Relaxed structures from a DFT study of interstitial H in amorphous In-Zn oxide (In:Zn = 5:1)

They can include metastable forms and reference structures, such as a clean host or a free molecule. Learned potentials proposed many of the starting structures, and made any amorphous part.

A periodic cell (HIn60O102Zn12, charge +1), relaxed in r2SCAN:
175
Lattice="13.2563 0 0 0 13.2563 0 0 0 13.2563" pbc="T T T"
O 3.168 12.29 0.003
O 2.309 1.95 0.083
In 7.928 5.497 0.06
O 10.024 1.577 0.212
In 11.857 6.138 0.15
In 1.541 8.296 0.167
Zn 6.057 3.157 0.3
In 0.898 3.522 0.68
O 10.757 11.963 0.67
O 7.288 7.343 0.875
O 11.363 8.172 0.888
In 11.863 0.645 0.957
In 3.983 0.791 1.039
In 4.015 5.34 1.023
O 9.821 5.994 0.989
O 3.093 9.681 0.972
O 0.213 9.82 1.044
Zn 9.318 8.158 1.136
O 7.727 3.654 1.188
O 0.667 13.041 1.169
O 2.748 6.994 1.276
In 1.713 11.251 1.402
In 6.373 11.108 1.544
O 13.02 2.249 1.884
O 2.342 4.274 1.917
O 12.935 5.16 1.942
In 9.257 2.325 2.032
O 4.921 3.482 1.975
O 5.258 12.81 2.363
Zn 1.401 5.971 2.593
In 3.639 8.497 2.588
O 10.541 0.692 2.737
O 7.962 11.761 2.686
O 3.018 1.241 2.845
O 4.845 6.562 2.76
In 12.348 8.608 2.788
O 5.707 9.374 2.77
In 10.077 11.77 2.76
In 6.777 7.319 2.931
O 0.951 7.802 3.009
O 8.772 7.895 3.031
In 0.9 0.776 3.065
In 9.694 5.856 3.093
O 10.707 9.838 3.063
In 6.665 3.753 3.178
O 10.262 3.817 3.167
O 7.577 1.876 3.253
In 12.314 3.68 3.327
O 2.502 11.156 3.334
In 3.372 3.346 3.506
O 7.672 5.485 3.618
O 12.775 12.414 3.562
In 6.968 13.236 3.771
O 11.24 7.083 4.037
In 3.778 12.768 4.107
O 2.485 5.324 4.284
O 12.893 1.897 4.48
O 5.113 4.12 4.635
O 3.249 8.362 4.636
In 11.398 0.375 4.748
In 9.721 8.821 4.659
In 0.836 11.268 4.704
In 4.18 6.436 4.81
In 6.056 9.725 4.834
O 10.133 12.044 4.834
Zn 1.348 8.046 4.913
O 13.059 9.373 4.917
O 5.464 11.681 4.935
O 1.848 13.17 4.909
O 2.232 2.754 5.221
O 12.687 4.592 5.223
O 5.914 7.705 5.317
O 8.023 9.888 5.307
O 4.76 0.895 5.499
O 7.764 0.068 5.684
In 1.452 4.632 5.982
In 11.85 6.489 5.986
In 0.809 1.227 6.147
O 8.01 3.651 6.114
O 9.559 7.107 6.116
O 10.519 1.752 6.164
O 0.953 6.67 6.342
Zn 11.667 3.342 6.443
In 6.069 4.396 6.433
In 8.947 11.459 6.402
O 10.311 9.714 6.62
O 12.607 12.961 6.604
In 3.589 2.132 6.699
O 1.213 10.755 6.708
In 8.476 1.756 6.755
In 5.886 12.844 6.779
O 4.347 5.883 6.854
In 12.413 9.748 6.934
In 8.98 5.295 6.983
O 10.995 4.925 7.327
O 12.973 2.421 7.516
O 7.056 5.845 7.542
In 5.656 7.454 7.508
O 12.13 7.785 7.632
O 5.004 3.204 7.725
O 7.274 11.569 7.748
O 2.268 0.908 7.762
O 2.248 3.804 7.773
In 9.132 8.307 7.82
In 2.849 10.318 7.872
O 4.461 11.761 7.941
In 11.311 0.766 8.02
O 6.901 1.045 8.049
O 9.967 12.21 8.196
Zn 0.488 12.264 8.174
O 7.113 8.667 8.312
In 0.761 7.094 8.405
O 4.361 8.918 8.38
O 9.469 1.541 8.701
In 3.776 4.888 8.721
O 12.532 10.747 8.777
O 9.282 6.318 8.968
O 1.619 8.87 9.011
In 1.135 2.121 9.086
In 6.114 10.396 9.088
O 1.927 11.57 9.337
In 8.232 12.977 9.298
O 12.892 0.48 9.385
In 5.948 2.336 9.44
O 7.514 3.699 9.498
In 11.127 5.413 9.546
O 13.122 5.682 9.558
O 5.278 6.215 9.607
O 9.564 9.156 9.621
O 2.475 6.311 9.7
In 3.655 12.687 9.747
In 7.363 5.771 9.811
In 10.688 10.826 9.751
O 5.355 0.505 10.243
O 11.067 3.407 10.184
In 3.401 8.179 10.172
O 4.505 3.626 10.332
O 7.521 11.312 10.418
In 9.129 2.737 10.468
In 0.603 10.205 10.486
O 4.509 10.791 10.506
O 2.463 0.922 10.673
O 1.208 3.307 10.744
O 10.348 12.485 10.991
O 8.076 1.022 11.123
Zn 12.19 13.051 11.055
In 1.13 5.417 11.242
O 11.841 9.626 11.222
In 9.657 8 11.295
Zn 12.441 2.906 11.388
Zn 4.644 5.694 11.447
O 10.789 6.305 11.503
O 7.711 7.036 11.477
In 3.203 2.74 11.624
O 2.192 9.324 11.65
O 8.865 4.457 11.736
H 9.682 5.023 11.695
O 0.23 11.79 11.841
Zn 6.314 0.28 11.892
O 4.513 7.759 11.888
Zn 7.721 10.568 12.141
O 12.71 1.228 12.313
In 1.415 0.19 12.39
O 2.985 4.843 12.352
In 4.009 10.306 12.434
O 0.376 6.944 12.477
O 12.872 4.374 12.573
Zn 6.286 7.969 12.598
In 9.229 13.117 12.635
O 5.169 1.656 12.827
O 9.232 9.454 12.805
O 5.757 5.056 12.964
O 6.031 9.955 13.08
O 7.329 12.369 13.133
In 11.615 10.129 13.199

A periodic cell (HIn60O102Zn12, charge +1), relaxed in HSE06:
175
Lattice="13.2563 0 0 0 13.2563 0 0 0 13.2563" pbc="T T T"
O 3.164 12.29 0.018
O 2.315 1.969 0.067
In 7.931 5.467 0.052
In 11.86 6.142 0.147
O 10.025 1.537 0.241
In 1.541 8.301 0.178
Zn 6.04 3.166 0.324
In 0.888 3.522 0.699
O 10.776 11.929 0.691
O 7.291 7.305 0.854
O 11.368 8.185 0.9
In 11.87 0.631 0.973
In 3.98 0.772 1.037
In 4 5.342 1.015
O 9.827 6.002 0.984
O 3.097 9.685 0.977
O 0.23 9.824 1.033
Zn 9.321 8.14 1.115
O 7.728 3.656 1.2
O 0.672 13.044 1.181
O 2.761 7.007 1.284
In 1.715 11.255 1.399
In 6.391 11.122 1.536
O 13.029 2.24 1.893
O 2.343 4.277 1.91
O 12.928 5.13 1.941
In 9.258 2.314 2.031
O 4.923 3.537 1.992
O 5.277 12.805 2.369
Zn 1.394 5.966 2.589
In 3.691 8.494 2.56
O 10.549 0.68 2.739
O 7.968 11.773 2.681
O 3.032 1.25 2.833
O 4.863 6.581 2.775
In 12.318 8.611 2.805
O 5.738 9.374 2.762
In 10.078 11.764 2.774
In 6.792 7.309 2.893
O 0.88 7.767 3.007
O 8.768 7.894 3.018
In 0.91 0.775 3.072
O 10.265 3.815 3.141
In 9.691 5.849 3.075
O 10.704 9.842 3.114
O 7.575 1.88 3.238
In 6.672 3.758 3.178
In 12.306 3.669 3.328
O 2.491 11.213 3.326
In 3.384 3.365 3.502
O 7.679 5.488 3.605
O 12.79 12.429 3.586
In 6.983 13.242 3.764
O 11.203 7.071 4.059
In 3.783 12.785 4.109
O 2.515 5.332 4.279
O 12.889 1.902 4.475
O 5.14 4.091 4.64
O 3.227 8.366 4.575
In 11.403 0.38 4.746
In 9.697 8.803 4.667
In 0.857 11.293 4.715
In 4.175 6.477 4.816
In 6.073 9.744 4.815
O 10.108 12.083 4.837
Zn 1.335 8.051 4.89
O 13.077 9.409 4.919
O 5.45 11.678 4.941
O 1.854 13.2 4.908
O 2.237 2.77 5.2
O 12.69 4.593 5.217
O 8.028 9.899 5.298
O 5.867 7.762 5.364
O 4.733 0.879 5.53
O 7.741 0.088 5.679
In 1.458 4.643 5.955
In 11.85 6.479 5.982
In 0.797 1.243 6.137
O 9.529 7.125 6.143
O 10.513 1.746 6.165
O 8.008 3.657 6.172
O 0.969 6.667 6.34
In 6.061 4.401 6.435
In 8.951 11.46 6.4
Zn 11.662 3.347 6.454
O 10.302 9.717 6.618
O 12.607 12.973 6.599
In 3.57 2.146 6.685
O 1.244 10.766 6.707
In 8.474 1.751 6.758
O 4.359 5.894 6.844
In 5.882 12.844 6.777
In 12.405 9.758 6.915
In 8.974 5.313 6.992
O 10.986 4.943 7.318
O 12.965 2.417 7.513
O 7.045 5.85 7.541
In 5.65 7.468 7.519
O 12.154 7.796 7.58
O 2.243 0.941 7.741
O 4.994 3.203 7.709
O 2.245 3.825 7.736
O 7.273 11.57 7.726
In 9.114 8.325 7.823
In 2.857 10.332 7.89
In 11.302 0.747 8.007
O 4.478 11.764 7.973
O 6.902 1.038 8.057
O 9.961 12.197 8.21
Zn 0.493 12.261 8.168
O 7.107 8.672 8.332
In 0.756 7.111 8.389
O 4.357 8.927 8.408
O 9.471 1.533 8.691
In 3.756 4.891 8.7
O 12.54 10.739 8.757
O 9.266 6.292 8.981
O 1.623 8.872 9.016
In 1.11 2.106 9.073
In 6.104 10.413 9.08
O 1.947 11.579 9.337
In 8.229 12.966 9.286
O 12.875 0.479 9.37
In 5.917 2.334 9.422
O 7.477 3.684 9.564
In 11.115 5.41 9.559
O 13.092 5.755 9.58
O 5.259 6.191 9.592
O 9.64 9.11 9.616
O 2.459 6.308 9.69
In 7.331 5.755 9.78
In 10.714 10.807 9.756
In 3.673 12.684 9.787
O 11.048 3.416 10.194
In 3.38 8.162 10.171
O 5.354 0.53 10.265
O 4.458 3.611 10.305
O 7.537 11.288 10.384
In 9.119 2.724 10.455
In 0.631 10.225 10.487
O 4.534 10.828 10.542
O 2.458 0.923 10.674
O 1.178 3.317 10.7
O 10.388 12.437 11.017
O 8.124 0.987 11.115
Zn 12.218 13.043 11.059
In 1.109 5.427 11.236
O 11.908 9.676 11.227
In 9.594 7.944 11.275
Zn 12.423 2.908 11.405
Zn 4.626 5.681 11.437
O 10.78 6.305 11.512
O 7.685 6.976 11.458
In 3.139 2.766 11.59
H 9.706 4.955 11.73
O 2.202 9.311 11.655
O 8.903 4.389 11.795
O 0.295 11.818 11.824
Zn 6.351 0.306 11.905
O 4.514 7.755 11.862
Zn 7.708 10.56 12.123
O 12.703 1.225 12.327
O 2.96 4.85 12.337
In 1.423 0.209 12.407
In 4.008 10.293 12.438
O 0.389 6.93 12.516
O 12.889 4.374 12.577
Zn 6.277 7.949 12.595
In 9.264 13.092 12.629
O 9.212 9.402 12.763
O 5.216 1.619 12.89
O 5.734 5.056 12.966
O 6.024 9.954 13.094
O 7.373 12.341 13.119
In 11.633 10.113 13.195

A periodic cell (In60O102Zn12), relaxed in r2SCAN:
174
Lattice="13.2563 0 0 0 13.2563 0 0 0 13.2563" pbc="T T T"
O 3.222 12.305 0.011
O 2.389 2.002 0.096
O 10.041 1.583 0.207
In 11.865 6.145 0.158
In 1.545 8.314 0.172
In 0.904 3.507 0.685
O 10.765 11.971 0.683
O 7.37 7.372 0.869
O 11.362 8.184 0.909
In 11.877 0.642 0.963
In 3.997 5.284 1.023
O 9.869 5.954 1.019
O 3.109 9.672 0.966
O 7.771 3.686 1.142
O 0.234 9.844 1.059
In 4.188 1.2 1.155
Zn 9.334 8.203 1.187
O 0.677 13.05 1.182
O 2.737 6.978 1.267
In 1.771 11.28 1.382
In 6.34 11.168 1.531
O 13.024 2.254 1.899
O 2.33 4.282 1.935
In 9.268 2.345 2.025
O 4.815 3.256 1.962
O 12.935 5.156 1.96
O 5.286 12.921 2.358
Zn 1.393 5.979 2.592
In 3.643 8.478 2.573
O 10.543 0.692 2.741
O 4.832 6.537 2.748
O 5.701 9.377 2.74
O 7.959 11.77 2.667
In 12.336 8.61 2.815
In 10.074 11.764 2.77
O 2.986 1.261 2.885
In 6.769 7.288 2.897
In 6.601 3.728 2.992
O 0.936 7.8 3.019
In 0.901 0.767 3.076
In 9.661 5.82 3.122
O 8.764 7.853 3.068
O 10.667 9.815 3.061
O 7.583 1.893 3.219
O 10.279 3.803 3.194
O 2.519 11.172 3.332
In 12.328 3.688 3.357
In 3.337 3.366 3.56
O 7.621 5.437 3.554
O 12.778 12.411 3.577
In 6.997 0.006 3.761
O 11.221 7.073 4.073
In 3.784 12.793 4.082
O 2.457 5.327 4.315
O 12.906 1.896 4.492
O 5.117 4.163 4.565
O 3.234 8.351 4.619
In 9.716 8.774 4.688
In 0.855 11.26 4.698
In 11.402 0.383 4.75
In 4.178 6.434 4.809
In 6.067 9.725 4.797
O 10.158 12.035 4.843
Zn 1.336 8.025 4.924
O 13.052 9.377 4.915
O 5.476 11.686 4.894
O 1.857 13.161 4.933
O 2.22 2.765 5.273
O 12.67 4.588 5.273
O 5.909 7.713 5.295
O 8.031 9.896 5.271
O 4.761 0.899 5.499
O 7.793 0.072 5.671
In 1.443 4.641 6.036
In 11.797 6.464 6.043
O 8.066 3.649 6.052
In 0.819 1.224 6.163
O 10.542 1.743 6.187
O 9.561 7.033 6.179
In 6.124 4.408 6.339
O 0.945 6.676 6.375
In 8.956 11.44 6.396
Zn 11.665 3.341 6.506
O 10.301 9.68 6.624
O 12.619 12.955 6.616
In 3.602 2.131 6.718
O 1.219 10.732 6.701
In 5.901 12.828 6.743
In 8.493 1.775 6.769
O 4.341 5.903 6.853
In 12.408 9.741 6.936
In 8.972 5.208 7.132
O 11.005 4.901 7.438
O 13.003 2.421 7.539
O 7.042 5.856 7.494
In 5.681 7.451 7.505
O 5.043 3.233 7.654
O 12.123 7.789 7.658
O 7.282 11.566 7.733
O 2.294 0.902 7.784
O 2.272 3.808 7.815
In 9.131 8.261 7.854
In 2.86 10.31 7.859
O 4.471 11.751 7.908
In 11.318 0.729 8.035
O 6.923 1.012 8.012
O 9.978 12.181 8.197
Zn 0.499 12.256 8.169
O 7.121 8.7 8.278
In 0.747 7.095 8.437
O 4.368 8.91 8.382
O 9.498 1.513 8.722
In 3.823 4.903 8.716
O 12.541 10.749 8.774
O 1.615 8.88 9.016
In 1.155 2.11 9.114
O 7.662 3.659 9.073
O 9.236 6.294 9.055
In 6.118 10.4 9.079
In 6.005 2.353 9.346
O 1.946 11.577 9.316
In 8.241 12.963 9.282
O 12.906 0.476 9.396
O 13.098 5.694 9.604
O 5.321 6.19 9.639
O 9.603 9.15 9.624
In 11.091 5.443 9.685
O 2.489 6.321 9.699
In 3.667 12.711 9.707
In 10.707 10.834 9.771
In 7.35 5.609 9.92
O 5.377 0.523 10.18
In 3.391 8.209 10.175
O 4.587 3.607 10.29
O 10.956 3.466 10.368
O 7.554 11.29 10.405
In 9.035 2.768 10.458
In 0.624 10.237 10.495
O 4.52 10.819 10.487
O 2.498 0.94 10.678
O 1.21 3.303 10.763
O 10.402 12.5 11.011
O 8.071 0.995 11.096
Zn 12.252 13.06 11.093
O 11.88 9.677 11.243
In 1.146 5.415 11.251
In 9.624 8.033 11.321
Zn 12.421 2.905 11.431
Zn 4.648 5.79 11.489
O 7.727 7.033 11.498
In 3.264 2.757 11.596
O 7.856 4.147 11.646
O 10.752 6.364 11.577
O 2.203 9.344 11.652
Zn 6.294 0.303 11.858
O 4.535 7.821 11.872
O 0.315 11.828 11.85
Zn 7.713 10.592 12.154
O 12.77 1.246 12.344
O 3.002 4.848 12.312
In 1.518 0.21 12.445
In 4.008 10.374 12.429
O 0.387 6.954 12.483
O 12.89 4.386 12.588
Zn 6.294 7.973 12.634
In 9.236 13.129 12.622
O 5.264 1.802 12.723
O 9.244 9.499 12.827
Zn 6.445 3.31 12.933
O 5.705 5.19 13.051
O 6.029 9.982 13.084
O 7.317 12.403 13.116
In 8.075 5.55 13.226
In 11.63 10.137 13.224

A periodic cell (In60O102Zn12), relaxed in HSE06:
174
Lattice="13.2563 0 0 0 13.2563 0 0 0 13.2563" pbc="T T T"
O 2.404 2.007 0.09
In 11.875 6.156 0.148
O 10.047 1.552 0.23
In 1.55 8.309 0.189
In 0.903 3.511 0.707
O 10.787 11.946 0.701
O 7.379 7.343 0.841
O 11.37 8.205 0.918
In 11.89 0.629 0.978
In 3.985 5.283 1.015
O 9.889 5.965 1.003
O 3.115 9.652 0.982
O 0.256 9.845 1.046
In 4.219 1.279 1.189
O 7.79 3.706 1.154
Zn 9.339 8.207 1.162
O 0.686 13.046 1.195
O 2.747 6.976 1.283
In 1.784 11.274 1.377
In 6.352 11.186 1.523
O 13.039 2.244 1.906
O 2.348 4.276 1.935
In 9.278 2.341 2.022
O 4.832 3.285 1.988
O 12.945 5.125 1.96
O 5.303 12.938 2.358
Zn 1.394 5.972 2.596
In 3.697 8.459 2.552
O 10.552 0.684 2.739
O 5.734 9.373 2.737
O 7.961 11.782 2.662
O 4.859 6.545 2.761
In 12.313 8.616 2.831
In 10.072 11.762 2.777
O 3.001 1.284 2.889
In 6.79 7.284 2.851
In 6.625 3.742 3.003
O 0.869 7.766 3.022
O 8.767 7.863 3.047
In 0.915 0.766 3.08
In 9.669 5.823 3.094
O 10.673 9.827 3.111
O 7.589 1.899 3.197
O 10.289 3.81 3.164
O 2.508 11.231 3.325
In 12.327 3.679 3.357
O 7.643 5.453 3.535
In 3.356 3.395 3.577
O 12.791 12.43 3.601
In 7.013 0.016 3.752
O 11.19 7.065 4.09
In 3.789 12.812 4.081
O 2.491 5.333 4.318
O 12.899 1.903 4.484
O 5.153 4.159 4.573
O 3.22 8.342 4.564
In 11.403 0.388 4.745
In 9.696 8.763 4.692
In 0.873 11.289 4.711
In 4.189 6.463 4.822
In 6.081 9.736 4.786
O 10.123 12.077 4.839
Zn 1.329 8.028 4.906
O 13.075 9.412 4.92
O 5.462 11.68 4.894
O 1.859 13.196 4.931
O 2.221 2.783 5.262
O 12.675 4.594 5.268
O 8.035 9.9 5.267
O 5.865 7.764 5.354
O 4.732 0.879 5.531
O 7.763 0.094 5.665
In 1.45 4.654 6.02
In 11.791 6.456 6.039
O 8.054 3.65 6.101
In 0.796 1.241 6.151
O 10.529 1.737 6.184
O 9.541 7.059 6.2
In 6.11 4.399 6.366
O 0.97 6.673 6.378
In 8.957 11.439 6.392
Zn 11.655 3.344 6.506
O 10.297 9.686 6.617
O 12.613 12.967 6.608
In 3.57 2.124 6.713
O 1.25 10.748 6.702
In 5.895 12.819 6.74
In 8.484 1.769 6.776
O 4.353 5.9 6.854
In 12.404 9.749 6.92
In 8.962 5.236 7.122
O 10.986 4.915 7.417
O 12.983 2.418 7.536
O 7.034 5.852 7.5
In 5.678 7.45 7.524
O 5.018 3.21 7.642
O 12.15 7.796 7.607
O 7.28 11.556 7.708
O 2.247 0.924 7.765
O 2.259 3.825 7.792
In 9.111 8.282 7.854
In 2.866 10.319 7.879
O 4.483 11.75 7.942
In 11.305 0.715 8.018
O 6.919 0.992 8.022
O 9.968 12.172 8.206
Zn 0.506 12.257 8.165
O 7.113 8.698 8.302
In 0.744 7.104 8.425
O 4.357 8.905 8.398
O 9.495 1.507 8.709
In 3.803 4.896 8.707
O 12.547 10.742 8.756
O 1.613 8.879 9.022
In 1.122 2.098 9.101
O 7.605 3.627 9.11
O 9.225 6.266 9.06
In 6.11 10.409 9.069
In 5.96 2.329 9.334
O 1.96 11.578 9.323
In 8.234 12.952 9.271
O 12.883 0.475 9.379
O 13.072 5.748 9.619
O 5.315 6.143 9.638
O 9.662 9.122 9.612
In 11.077 5.439 9.697
O 2.478 6.318 9.695
In 10.729 10.823 9.769
In 3.683 12.685 9.765
In 7.339 5.583 9.919
O 5.373 0.525 10.208
In 3.372 8.198 10.174
O 4.529 3.57 10.265
In 9.014 2.757 10.44
O 10.922 3.477 10.393
O 7.553 11.277 10.377
In 0.643 10.247 10.498
O 4.534 10.813 10.509
O 2.488 0.927 10.684
O 1.18 3.304 10.728
O 10.428 12.46 11.029
O 8.111 0.97 11.091
Zn 12.271 13.059 11.093
In 1.125 5.417 11.242
O 11.921 9.707 11.243
In 9.591 8.013 11.302
Zn 12.392 2.905 11.459
Zn 4.623 5.78 11.483
O 7.72 7.009 11.481
In 3.198 2.768 11.569
O 10.759 6.385 11.576
O 7.869 4.145 11.656
O 2.201 9.321 11.659
O 4.536 7.816 11.848
O 0.344 11.842 11.836
Zn 6.329 0.322 11.876
Zn 7.7 10.591 12.137
O 2.971 4.845 12.302
O 12.765 1.239 12.358
In 4 10.348 12.434
In 1.53 0.204 12.463
O 0.404 6.936 12.517
O 12.906 4.384 12.596
Zn 6.294 7.959 12.615
In 9.268 13.115 12.615
O 5.315 1.787 12.772
O 9.23 9.47 12.793
Zn 6.452 3.328 12.947
O 5.674 5.186 13.049
O 6.02 9.989 13.098
O 7.364 12.384 13.108
In 8.101 5.539 13.215
In 11.661 10.136 13.217
O 3.187 12.24 13.236

A periodic cell (HIn60O102Zn12, charge +1), relaxed in r2SCAN:
175
Lattice="13.2563 0 0 0 13.2563 0 0 0 13.2563" pbc="T T T"
O 2.404 2.024 0.112
In 1.558 8.338 0.104
O 3.262 12.357 0.057
O 10.062 1.599 0.196
In 11.889 6.158 0.155
In 0.956 3.57 0.709
O 10.797 11.988 0.66
O 7.41 7.399 0.866
O 11.445 8.15 0.941
O 3.112 9.687 0.948
In 11.896 0.674 0.969
In 3.972 5.32 1.034
O 9.897 5.949 1.019
O 7.787 3.696 1.136
O 0.248 9.831 1.077
In 4.188 1.17 1.164
O 0.683 13.062 1.174
O 2.634 6.998 1.315
Zn 9.411 8.256 1.253
In 1.771 11.291 1.376
In 6.347 11.126 1.572
O 13.055 2.295 1.906
In 9.297 2.388 2.006
O 4.826 3.211 1.987
O 2.353 4.318 1.993
O 12.994 5.241 2.01
O 5.311 12.892 2.401
In 3.57 8.478 2.569
O 10.526 0.704 2.732
Zn 1.395 6.082 2.727
O 4.826 6.553 2.714
O 5.677 9.357 2.737
In 10.126 11.777 2.739
O 7.959 11.701 2.778
O 2.985 1.227 2.906
In 6.778 7.308 2.882
In 12.41 8.643 2.856
O 10.573 9.774 2.877
In 6.608 3.739 2.98
In 0.906 0.783 3.073
In 9.674 5.818 3.115
O 8.777 7.827 3.096
O 7.627 1.925 3.215
O 10.323 3.815 3.205
O 1.071 7.953 3.33
O 2.469 11.157 3.329
In 12.376 3.728 3.363
O 7.627 5.441 3.523
O 12.751 12.466 3.54
In 3.36 3.355 3.569
In 6.993 0.069 3.73
O 11.26 7.098 4.059
H 7.913 10.604 4.1
In 3.759 12.746 4.097
O 2.515 5.375 4.346
O 12.905 1.902 4.508
O 5.141 4.176 4.58
In 9.771 8.766 4.646
In 11.383 0.398 4.729
O 3.548 8.461 4.673
In 0.78 11.267 4.695
In 4.287 6.391 4.804
O 12.645 9.643 4.844
O 10.176 12.001 4.834
In 5.638 9.571 4.85
O 7.887 10.048 4.924
O 5.334 11.572 4.98
O 1.843 13.107 4.979
Zn 1.57 8.294 5.196
O 2.232 2.78 5.278
O 12.731 4.601 5.288
O 6.055 7.61 5.328
O 4.784 0.875 5.469
O 7.773 0.049 5.644
In 11.837 6.464 6.021
O 8.073 3.616 6.052
In 1.505 4.704 6.055
In 0.827 1.221 6.163
O 10.546 1.708 6.199
O 9.572 7.016 6.151
O 1.478 10.017 6.318
In 6.137 4.366 6.374
O 0.998 6.743 6.405
In 8.931 11.467 6.382
Zn 11.695 3.333 6.489
O 10.107 9.659 6.58
O 12.703 12.857 6.631
In 3.618 2.103 6.697
In 5.89 12.782 6.728
In 8.483 1.75 6.791
O 4.357 5.878 6.869
In 12.265 9.767 6.877
In 8.999 5.19 7.092
O 11.026 4.89 7.413
O 12.971 2.361 7.547
O 7.072 5.8 7.532
In 5.707 7.388 7.575
O 12.082 7.818 7.62
O 5.031 3.197 7.672
O 7.293 11.525 7.708
O 2.299 0.916 7.788
O 2.254 3.808 7.829
In 2.883 10.257 7.793
In 9.144 8.186 7.884
O 4.479 11.72 7.915
In 11.315 0.724 8.036
O 6.915 0.96 8.012
O 7.146 8.703 8.23
O 9.998 12.159 8.183
Zn 0.438 12.348 8.283
In 0.722 7.149 8.447
O 4.407 8.891 8.404
O 9.49 1.484 8.731
In 3.815 4.892 8.732
O 12.558 10.724 8.693
In 1.161 2.147 9.108
O 7.649 3.596 9.094
O 9.245 6.251 9.053
O 1.645 8.886 9.054
In 6.117 10.38 9.077
O 1.937 11.569 9.165
In 8.252 12.935 9.295
O 12.875 0.507 9.437
In 5.994 2.309 9.362
O 13.099 5.705 9.58
O 5.336 6.177 9.637
O 9.669 9.109 9.624
In 11.098 5.423 9.691
O 2.499 6.323 9.709
In 3.658 12.705 9.678
In 10.735 10.819 9.773
In 7.359 5.554 9.929
O 5.378 0.492 10.204
In 3.413 8.205 10.195
O 4.598 3.611 10.308
O 10.961 3.45 10.38
O 7.565 11.251 10.402
In 9.039 2.746 10.48
In 0.664 10.243 10.47
O 4.508 10.829 10.486
O 2.507 0.942 10.664
O 1.212 3.309 10.775
O 10.405 12.49 10.997
O 8.076 0.967 11.11
Zn 12.25 13.046 11.137
In 1.151 5.421 11.232
O 11.947 9.741 11.241
In 9.591 8.003 11.331
Zn 12.422 2.913 11.465
Zn 4.659 5.765 11.497
O 7.709 7.02 11.49
In 3.274 2.76 11.608
O 10.762 6.363 11.577
O 2.246 9.393 11.645
O 7.865 4.148 11.657
O 0.41 11.864 11.786
Zn 6.306 0.292 11.89
O 4.526 7.776 11.903
Zn 7.736 10.59 12.173
O 2.985 4.846 12.344
O 12.779 1.247 12.352
O 0.394 6.98 12.425
In 4.034 10.432 12.444
In 1.539 0.248 12.454
O 12.907 4.399 12.617
In 9.261 13.131 12.627
O 5.281 1.789 12.742
Zn 6.284 7.96 12.655
O 9.304 9.495 12.835
Zn 6.441 3.314 12.95
O 5.694 5.187 13.081
O 6.046 9.983 13.087
In 8.093 5.561 13.238
In 11.618 10.101 13.241
O 7.353 12.385 13.159
